Relaxed surfaces of La2Pa2TiN5 (Immm)

Miller indices refer to the conventional cell with roughly a = 3.9 Å, b = 3.5 Å, c = 23.4 Å. A slab's termination, or an adsorbate's site, needn't be the most stable one. Unless it was free, the lattice is the bulk crystal's, which may come from another functional.

A (001) slab (2 La, 5 N, 2 Pa and 1 Ti atoms, net moment 0.5 μB), relaxed in r2SCAN:
10
Lattice="3.4811 0 0 0 3.8433 0 0 0 24.6864" pbc="T T F"
La 0 0 7.854
N 1.741 1.922 8.276
N 0 0 10.215
Pa 1.741 1.922 10.427
Ti 0 0 12.343
N 0 1.922 12.343
Pa 1.741 1.922 14.26
N 0 0 14.471
N 1.741 1.922 16.41
La 0 0 16.832
